Relaxed surfaces of AgPd9Mg2Cr8Pt4 (P4/mmm)

Miller indices refer to the conventional cell with roughly a = 5.5 Å, c = 11.5 Å. A slab's termination, or an adsorbate's site, needn't be the most stable one. Unless it was free, the lattice is the bulk crystal's, which may come from another functional.

A (001) slab (2 Ag, 16 Cr, 4 Mg, 18 Pd and 8 Pt atoms, net moment 0.1 μB), relaxed in RPBE with the first 32 atoms held:
48
Lattice="5.6174 0 0 0 5.6174 0 0 0 35.6701" pbc="T T F"
Pt 1.403 1.403 10.957
Pt 4.214 1.403 10.957
Pt 1.403 4.214 10.957
Pt 4.214 4.214 10.957
Cr 2.809 2.809 12.844
Cr 0 0 12.854
Cr 2.809 0 12.864
Cr 0 2.809 12.864
Pd 1.41 1.41 14.714
Pd 4.207 1.41 14.714
Pd 1.41 4.207 14.714
Pd 4.207 4.207 14.714
Ag 0 0 16.795
Mg 2.809 0 16.795
Mg 0 2.809 16.795
Pd 2.809 2.809 16.795
Pd 1.41 1.41 18.875
Pd 4.207 1.41 18.875
Pd 1.41 4.207 18.875
Pd 4.207 4.207 18.875
Cr 0 0 20.735
Cr 2.809 0 20.725
Cr 0 2.809 20.725
Cr 2.809 2.809 20.746
Pt 1.403 1.403 22.632
Pt 4.214 1.403 22.632
Pt 1.403 4.214 22.632
Pt 4.214 4.214 22.632
Cr 0 0 24.53
Cr 2.809 0 24.54
Cr 0 2.809 24.54
Cr 2.809 2.809 24.519
Pd 1.404 1.404 7.259
Pd 4.213 1.404 7.259
Pd 1.404 4.213 7.259
Pd 4.213 4.213 7.259
Cr 0 0 9.056
Cr 2.809 0 9.059
Cr 0 2.809 9.059
Cr 2.809 2.809 9.057
Pd 1.408 1.408 26.393
Pd 4.209 1.408 26.393
Pd 1.408 4.209 26.393
Pd 4.209 4.209 26.393
Mg 2.809 0 28.412
Mg 0 2.809 28.412
Pd 2.809 2.809 28.444
Ag 0 0 28.501

A (001) slab with O added as an adsorbate (2 Ag, 16 Cr, 4 Mg, 1 O, 18 Pd and 8 Pt atoms, net moment 0.1 μB), relaxed in RPBE with the first 40 atoms held:
49
Lattice="5.6174 0 0 0 5.6174 0 0 0 35.6701" pbc="T T F"
Pd 1.404 1.404 6.009
Pd 4.213 1.404 6.009
Pd 1.404 4.213 6.009
Pd 4.213 4.213 6.009
Cr 0 0 7.806
Cr 2.809 0 7.809
Cr 0 2.809 7.809
Cr 2.809 2.809 7.807
Pt 1.403 1.403 9.707
Pt 4.214 1.403 9.707
Pt 1.403 4.214 9.707
Pt 4.214 4.214 9.707
Cr 0 0 11.604
Cr 2.809 0 11.614
Cr 0 2.809 11.614
Cr 2.809 2.809 11.594
Pd 1.41 1.41 13.464
Pd 4.207 1.41 13.464
Pd 1.41 4.207 13.464
Pd 4.207 4.207 13.464
Ag 0 0 15.545
Mg 2.809 0 15.545
Mg 0 2.809 15.545
Pd 2.809 2.809 15.545
Pd 1.41 1.41 17.625
Pd 4.207 1.41 17.625
Pd 1.41 4.207 17.625
Pd 4.207 4.207 17.625
Cr 0 0 19.485
Cr 2.809 0 19.475
Cr 0 2.809 19.475
Cr 2.809 2.809 19.496
Pt 1.403 1.403 21.382
Pt 4.214 1.403 21.382
Pt 1.403 4.214 21.382
Pt 4.214 4.214 21.382
Cr 0 0 23.28
Cr 2.809 0 23.29
Cr 0 2.809 23.29
Cr 2.809 2.809 23.269
Pd 4.205 1.412 25.098
Pd 1.403 1.398 25.158
Pd 1.419 4.199 25.161
Pd 4.219 4.214 25.158
Pd 2.657 2.96 27.245
Mg 2.961 0.092 27.314
Mg 5.526 2.657 27.314
Ag 0.204 5.414 27.315
O 4.153 1.465 28.052

A (001) slab with CO added as an adsorbate (2 Ag, 1 C, 16 Cr, 4 Mg, 1 O, 18 Pd and 8 Pt atoms, net moment 0.4 μB), relaxed in RPBE with the first 40 atoms held:
50
Lattice="5.6174 0 0 0 5.6174 0 0 0 35.6701" pbc="T T F"
Pd 1.404 1.404 6.009
Pd 4.213 1.404 6.009
Pd 1.404 4.213 6.009
Pd 4.213 4.213 6.009
Cr 0 0 7.806
Cr 2.809 0 7.809
Cr 0 2.809 7.809
Cr 2.809 2.809 7.807
Pt 1.403 1.403 9.707
Pt 4.214 1.403 9.707
Pt 1.403 4.214 9.707
Pt 4.214 4.214 9.707
Cr 0 0 11.604
Cr 2.809 0 11.614
Cr 0 2.809 11.614
Cr 2.809 2.809 11.594
Pd 1.41 1.41 13.464
Pd 4.207 1.41 13.464
Pd 1.41 4.207 13.464
Pd 4.207 4.207 13.464
Ag 0 0 15.545
Mg 2.809 0 15.545
Mg 0 2.809 15.545
Pd 2.809 2.809 15.545
Pd 1.41 1.41 17.625
Pd 4.207 1.41 17.625
Pd 1.41 4.207 17.625
Pd 4.207 4.207 17.625
Cr 0 0 19.485
Cr 2.809 0 19.475
Cr 0 2.809 19.475
Cr 2.809 2.809 19.496
Pt 1.403 1.403 21.382
Pt 4.214 1.403 21.382
Pt 1.403 4.214 21.382
Pt 4.214 4.214 21.382
Cr 0 0 23.28
Cr 2.809 0 23.29
Cr 0 2.809 23.29
Cr 2.809 2.809 23.269
Pd 1.416 1.416 25.154
Pd 4.201 1.416 25.154
Pd 1.416 4.201 25.153
Pd 4.201 4.201 25.153
Mg 2.808 0.005 27.129
Mg 0.004 2.806 27.129
Ag 5.616 5.612 27.191
Pd 2.815 2.816 27.345
C 2.812 2.815 29.253
O 2.812 2.817 30.415
